Relaxed structures from a DFT study of interstitial H in amorphous In-Ga-Zn oxide (In:Ga:Zn = 2:1:3)

They can include metastable forms and reference structures, such as a clean host or a free molecule. Learned potentials proposed many of the starting structures, and made any amorphous part.

A periodic cell (Ga12HIn24O90Zn36, charge -1), relaxed in r2SCAN:
163
Lattice="12.6329 0 0 0 12.6329 0 0 0 12.6329" pbc="T T T"
Zn 8.479 9.404 0.039
In 6.383 12.085 0.055
Ga 8.982 4.466 0.212
O 8.472 6.208 0.183
Zn 4.17 5.717 0.428
Zn 10.857 7.032 0.404
In 1.816 8.417 0.382
Zn 11.465 9.856 0.355
Zn 1.472 1.748 0.523
O 3.411 2.106 0.459
Ga 0.645 5.078 0.579
O 1.608 10.785 0.626
O 8.408 11.255 0.554
Zn 10.842 0.504 0.699
O 12.143 1.902 0.843
O 5.421 7.119 0.752
O 2.211 6.127 0.855
O 5.609 10.297 0.989
O 12.468 8.351 1.158
Zn 3.573 10.835 1.248
O 6.278 1.121 1.325
O 11.196 11.396 1.542
O 4.98 4.218 1.591
O 9.592 3.751 1.774
In 7.994 2.287 1.907
O 8.007 8.769 1.898
O 9.449 0.814 2.087
O 2.983 8.962 2.052
Zn 0.521 11.629 2.103
O 0.159 4.388 2.237
Ga 9.22 11.572 2.175
Zn 3.691 2.799 2.283
O 10.422 6.436 2.29
Zn 4.644 7.985 2.295
O 1.404 0.766 2.383
In 8.323 6.806 2.422
Ga 6.69 9.915 2.464
Zn 0.261 2.378 2.798
Zn 2.284 5.735 2.838
Zn 11.856 7.681 2.892
O 3.969 11.655 3.015
O 7.247 5.196 3.074
O 7.319 11.532 3.083
Zn 5.756 0.187 3.182
Ga 5.408 5.016 3.242
In 10.927 4.519 3.342
O 4.22 6.433 3.346
O 2.942 4.085 3.514
Zn 1.647 8.954 3.511
O 4.557 1.675 3.6
O 1.037 7.071 3.598
O 5.557 9.12 3.704
O 0.818 10.649 3.741
O 9.834 11.49 3.922
In 2.787 0.597 4.032
O 7.874 2.183 3.962
O 11.372 2.336 4.076
In 9.718 1.078 4.249
O 11.072 8.719 4.206
O 8.088 7.545 4.629
O 1.528 2.249 4.687
In 4.061 10.387 4.689
In 11.608 10.646 4.73
O 9.559 4.718 4.93
O 5.599 4.314 4.96
In 7.692 4.003 5.05
O 12.119 5.151 5.131
H 8.073 6.709 5.125
Zn 3.855 7.075 5.128
O 2.783 8.75 5.19
Ga 2.65 3.702 5.338
Ga 0.796 6.348 5.309
In 7.892 11.205 5.298
O 6 12.6 5.349
Zn 5.607 1.986 5.398
Zn 9.666 8.473 5.455
Zn 6.603 8.772 5.518
O 2.544 5.692 5.737
O 3.095 12.012 5.757
In 12.606 1.813 5.922
O 12.171 12.397 5.873
O 9.128 0.177 6.021
O 3.907 2.566 6.128
O 5.385 7.305 6.253
O 5.07 9.97 6.496
Zn 5.557 5.404 6.628
O 0.509 7.553 6.645
O 10.661 10.024 6.582
O 7.151 2.577 6.689
In 10.649 5.058 6.7
Zn 1.37 11.907 6.774
O 10.045 7.118 6.899
Ga 1.976 8.655 6.901
O 7.492 5.477 7.006
O 11.544 3.093 7.05
In 5.05 11.943 7.154
O 1.837 3.83 7.306
Zn 10.748 11.916 7.303
Zn 11.505 8.413 7.383
Zn 8.105 0.957 7.475
O 1.217 10.162 7.461
O 1.372 1.039 7.604
Zn 2.724 5.558 7.857
Zn 8.348 7.085 7.895
In 3.151 2.197 7.965
O 3.05 7.743 8.102
In 5.089 8.408 8.11
O 4.589 4.722 8.217
O 7.187 8.601 8.207
O 6.924 12.133 8.167
Zn 0.277 3.818 8.404
In 7.436 3.857 8.376
O 9.51 4.039 8.366
Zn 10.487 2.329 8.509
O 9.791 0.575 8.558
O 4.532 0.65 8.689
O 11.843 5.415 8.838
O 12.099 11.895 8.934
Zn 0.377 10.151 9.249
O 11.899 8.494 9.289
O 4.986 10.201 9.329
Zn 0.594 0.836 9.397
O 7.548 2.049 9.466
In 7.267 10.32 9.487
Ga 6.248 0.677 9.639
O 12.146 2.479 9.668
Zn 10.136 5.202 9.816
O 2.1 5.707 9.765
O 9.188 6.914 9.786
O 9.329 10.338 9.803
O 2.667 2.455 9.922
Ga 5.069 5.287 9.902
O 5.033 7.126 9.995
O 6.896 5.004 10.126
In 0.182 6.702 10.14
Zn 3.065 7.543 10.231
Zn 10.165 8.655 10.186
O 2.02 10.9 10.188
In 10.426 12.019 10.258
Ga 3.751 10.469 10.659
Zn 2.44 4.112 10.833
O 7 12 10.762
Zn 8.632 2.197 11.042
In 7.481 6.828 11.007
O 1.364 8.086 11.043
O 5.439 1.531 11.132
In 3.431 0.987 11.165
O 9.932 3.914 11.323
O 7.151 8.854 11.32
O 1.28 0.649 11.419
O 10.166 1.071 11.546
O 4.342 4.546 11.46
O 11.918 10.975 11.463
In 11.735 2.811 11.651
O 3.666 8.957 11.733
Ga 1.035 11.469 11.654
O 12.041 5.864 12.049
O 4.132 11.785 11.961
O 1.067 3.642 12.131
O 10.162 8.605 12.178
Zn 5.473 8.705 12.295
In 5.468 2.927 12.607
O 7.631 3.138 12.58

A periodic cell (Ga12HIn24O90Zn36, charge -1), relaxed in HSE06:
163
Lattice="12.6329 0 0 0 12.6329 0 0 0 12.6329" pbc="T T T"
Zn 8.471 9.395 0.049
In 6.386 12.069 0.065
Ga 8.982 4.46 0.22
O 8.468 6.195 0.182
Zn 4.168 5.705 0.433
Zn 10.889 7.049 0.408
In 1.809 8.414 0.383
Zn 11.468 9.867 0.351
Zn 1.472 1.743 0.511
O 3.414 2.127 0.463
Ga 0.641 5.065 0.581
O 1.601 10.791 0.626
O 8.391 11.245 0.57
Zn 10.829 0.495 0.673
O 12.139 1.885 0.809
O 5.39 7.121 0.775
O 2.202 6.107 0.868
O 5.608 10.296 0.987
O 12.471 8.359 1.161
Zn 3.571 10.821 1.246
O 6.283 1.114 1.31
O 11.182 11.4 1.54
O 4.996 4.211 1.606
O 9.576 3.747 1.782
In 7.996 2.272 1.896
O 7.991 8.764 1.904
O 2.959 8.953 2.046
O 9.446 0.813 2.078
Zn 0.514 11.628 2.105
O 0.111 4.363 2.217
Ga 9.221 11.576 2.173
Zn 3.697 2.82 2.303
O 10.422 6.435 2.288
Zn 4.622 7.99 2.312
O 1.394 0.778 2.383
In 8.341 6.821 2.42
Ga 6.684 9.921 2.463
Zn 0.223 2.365 2.781
Zn 2.297 5.75 2.849
Zn 11.857 7.676 2.9
O 3.96 11.645 3.02
O 7.27 5.228 3.068
O 7.312 11.534 3.083
Zn 5.742 0.185 3.183
Ga 5.447 5.045 3.232
In 10.912 4.518 3.338
O 4.227 6.425 3.363
O 2.88 4.075 3.521
Zn 1.647 8.963 3.522
O 4.537 1.666 3.605
O 1.033 7.075 3.609
O 5.546 9.136 3.702
O 0.784 10.644 3.741
O 7.88 2.186 3.941
O 9.833 11.504 3.914
In 2.776 0.591 4.017
O 11.361 2.316 4.08
In 9.705 1.075 4.239
O 11.046 8.736 4.181
O 8.093 7.54 4.629
O 1.538 2.216 4.723
In 4.069 10.402 4.703
In 11.587 10.645 4.726
O 5.626 4.328 4.941
O 9.558 4.68 4.931
In 7.696 3.983 5.045
O 12.094 5.18 5.124
H 8.065 6.704 5.115
Zn 3.851 7.077 5.145
O 2.793 8.764 5.188
Ga 2.64 3.693 5.347
Ga 0.794 6.347 5.314
In 7.889 11.203 5.288
Zn 5.593 1.985 5.41
O 5.994 12.608 5.359
Zn 9.675 8.456 5.453
Zn 6.6 8.774 5.505
O 2.534 5.693 5.742
O 3.087 12.021 5.731
In 12.597 1.8 5.916
O 12.163 12.395 5.87
O 9.11 0.176 5.998
O 3.923 2.609 6.153
O 5.388 7.317 6.263
O 5.049 9.985 6.513
Zn 5.581 5.411 6.624
O 0.519 7.568 6.632
O 10.675 10.013 6.579
O 7.167 2.589 6.686
In 10.638 5.048 6.687
Zn 1.373 11.904 6.751
O 10.05 7.104 6.899
Ga 1.986 8.66 6.897
O 11.557 3.096 7.036
O 7.506 5.471 7.015
In 5.078 11.944 7.157
O 1.843 3.82 7.305
Zn 10.755 11.906 7.295
Zn 11.512 8.395 7.39
Zn 8.106 0.946 7.469
O 1.235 10.166 7.459
O 1.368 1.028 7.605
Zn 2.744 5.541 7.863
Zn 8.351 7.087 7.903
In 3.135 2.171 7.954
O 3.062 7.761 8.097
In 5.095 8.416 8.118
O 4.609 4.759 8.221
O 7.184 8.601 8.239
O 6.93 12.13 8.186
Zn 0.277 3.821 8.395
In 7.454 3.857 8.373
O 9.523 4.037 8.359
O 9.803 0.575 8.536
Zn 10.507 2.328 8.498
O 4.547 0.654 8.658
O 11.856 5.415 8.851
O 12.095 11.889 8.941
Zn 0.39 10.153 9.234
O 11.91 8.49 9.298
Zn 0.597 0.827 9.396
O 4.994 10.191 9.352
O 7.546 2.055 9.463
In 7.26 10.323 9.502
Ga 6.242 0.685 9.641
O 12.151 2.472 9.668
Zn 10.149 5.194 9.813
O 2.096 5.698 9.76
O 9.211 6.916 9.788
O 9.315 10.35 9.83
O 2.691 2.447 9.912
Ga 5.085 5.306 9.905
O 5.016 7.138 10.003
O 6.912 5.033 10.106
In 0.194 6.693 10.146
Zn 3.062 7.546 10.221
Zn 10.177 8.671 10.195
O 2.018 10.884 10.199
In 10.427 12.022 10.241
Ga 3.754 10.477 10.669
Zn 2.454 4.103 10.829
O 6.968 12.002 10.772
Zn 8.623 2.201 11.046
In 7.526 6.824 11.007
O 5.43 1.564 11.114
O 1.373 8.056 11.06
In 3.44 1.006 11.184
O 9.942 3.912 11.338
O 7.151 8.826 11.332
O 1.306 0.642 11.413
O 10.155 1.062 11.522
O 4.36 4.552 11.46
O 11.915 11.011 11.476
In 11.735 2.803 11.639
O 3.657 8.977 11.747
Ga 1.039 11.47 11.652
O 4.13 11.803 11.954
O 1.057 3.642 12.118
O 12.054 5.872 12.051
O 10.162 8.611 12.187
Zn 5.463 8.677 12.287
In 5.465 2.925 12.613
O 7.627 3.137 12.587

A periodic cell (Ga12In24O90Zn36), relaxed in r2SCAN:
162
Lattice="12.6329 0 0 0 12.6329 0 0 0 12.6329" pbc="T T T"
O 8.609 6.251 0.178
Ga 9.009 4.485 0.288
O 3.446 2.145 0.437
Zn 4.148 5.729 0.41
Zn 10.718 7.043 0.388
In 1.784 8.437 0.358
Zn 1.507 1.762 0.499
Ga 0.628 5.121 0.511
Zn 11.445 9.922 0.469
O 1.623 10.832 0.64
O 8.41 11.385 0.637
O 5.407 7.132 0.686
O 2.201 6.151 0.808
Zn 10.806 0.53 0.858
O 12.17 1.877 0.864
O 5.582 10.339 0.926
O 12.464 8.409 1.182
Zn 3.568 10.815 1.217
O 6.251 1.119 1.273
O 5.008 4.236 1.606
O 9.589 3.724 1.85
O 7.998 8.856 1.752
O 11.145 11.42 1.769
In 7.955 2.229 1.902
O 2.947 8.973 2.026
Zn 0.562 11.677 2.142
O 0.186 4.442 2.185
Zn 4.584 7.966 2.212
Zn 3.694 2.816 2.291
Ga 9.222 11.577 2.313
O 1.484 0.799 2.377
O 9.442 0.832 2.409
O 10.421 6.496 2.371
Ga 6.67 9.926 2.38
In 8.373 7.044 2.614
Zn 0.383 2.425 2.772
Zn 2.227 5.696 2.794
Zn 11.913 7.716 2.887
Zn 5.624 0.212 2.994
O 3.95 11.619 3.017
O 7.151 11.568 3.081
Ga 5.449 5.1 3.198
O 7.275 5.415 3.175
In 10.996 4.577 3.308
O 4.165 6.423 3.288
O 2.796 4.025 3.489
Zn 1.642 9.009 3.539
O 4.528 1.663 3.604
O 1.103 7.087 3.608
O 5.556 9.058 3.588
O 0.799 10.703 3.784
O 7.578 2.396 3.931
O 9.519 10.938 4.039
In 2.809 0.53 4.076
O 11.573 2.401 4.059
In 9.614 1.891 4.41
O 11.417 8.591 4.45
O 8.151 7.922 4.571
In 4.175 10.338 4.675
O 1.621 2.131 4.798
In 11.539 10.648 4.753
O 5.529 4.396 4.92
O 9.646 4.093 4.991
In 7.627 4.309 5.086
O 12.014 5.264 5.092
Zn 3.748 7.004 5.074
In 7.869 11.784 5.079
O 2.825 8.769 5.213
Zn 5.702 2.072 5.316
Ga 2.675 3.665 5.34
Ga 0.765 6.38 5.301
Zn 6.502 8.379 5.316
O 6.017 0.016 5.409
Zn 9.779 8.341 5.384
O 2.491 5.64 5.742
O 3.228 11.914 5.824
O 9.227 0.494 5.863
In 0.002 1.715 5.934
O 12.213 12.307 5.952
O 4.008 2.626 6.14
O 5.259 7.204 6.249
O 5.494 9.932 6.285
O 10.616 9.995 6.635
O 7.195 2.625 6.687
In 10.684 4.956 6.729
Zn 5.454 5.321 6.673
O 0.562 7.475 6.741
Zn 1.461 11.853 6.788
O 10.089 7.001 6.878
Ga 1.996 8.628 6.915
O 7.448 5.479 6.998
O 11.601 3.026 7.062
In 5.114 11.832 7.211
O 1.855 3.778 7.333
Zn 11.52 8.37 7.351
Zn 10.907 11.785 7.447
Zn 8.193 1.016 7.489
O 1.211 10.124 7.466
O 1.449 0.967 7.638
In 3.218 2.174 7.946
Zn 2.691 5.524 7.869
Zn 8.399 7.068 7.852
O 3.106 7.777 8.116
In 5.157 8.381 8.061
O 7.051 12.106 8.087
O 7.242 8.573 8.206
O 4.565 4.694 8.273
Zn 0.314 3.743 8.449
In 7.458 3.858 8.385
O 9.54 4.003 8.387
O 9.858 0.501 8.526
Zn 10.516 2.281 8.516
O 4.625 0.642 8.683
O 11.88 5.341 8.876
O 4.919 10.282 9.109
O 12.136 11.825 9.07
O 11.904 8.471 9.271
Zn 0.434 10.072 9.267
Zn 0.655 0.782 9.413
In 7.358 10.309 9.413
O 7.627 2.028 9.463
Ga 6.314 0.676 9.612
O 12.149 2.394 9.688
Zn 10.166 5.178 9.85
O 2.124 5.738 9.777
O 9.236 6.908 9.775
O 2.754 2.477 9.904
Ga 5.104 5.318 9.916
O 9.385 10.351 9.864
O 5.084 7.155 9.971
O 6.931 5.013 10.134
In 0.19 6.7 10.134
Zn 3.083 7.576 10.203
Zn 10.204 8.649 10.204
O 1.989 10.916 10.195
In 10.434 12.054 10.351
Ga 3.754 10.499 10.551
O 7.016 11.947 10.694
Zn 2.454 4.119 10.815
In 7.552 6.846 11.024
O 1.356 8.13 11.015
In 3.494 1.015 11.144
Zn 8.633 2.255 11.086
O 5.54 1.501 11.16
O 7.18 8.89 11.274
O 1.348 0.682 11.41
O 9.951 3.912 11.38
O 4.361 4.559 11.458
O 3.695 8.994 11.632
O 10.115 1.084 11.659
In 11.73 2.752 11.666
O 11.871 11.192 11.707
Ga 1.035 11.517 11.673
O 4.159 11.792 11.862
O 1.043 3.663 12.088
O 12.006 5.948 12.052
Zn 5.488 8.714 12.223
O 10.181 8.697 12.193
In 5.472 2.969 12.584
O 7.637 3.179 12.629
Zn 8.505 9.573 12.581
In 6.361 12.114 12.6
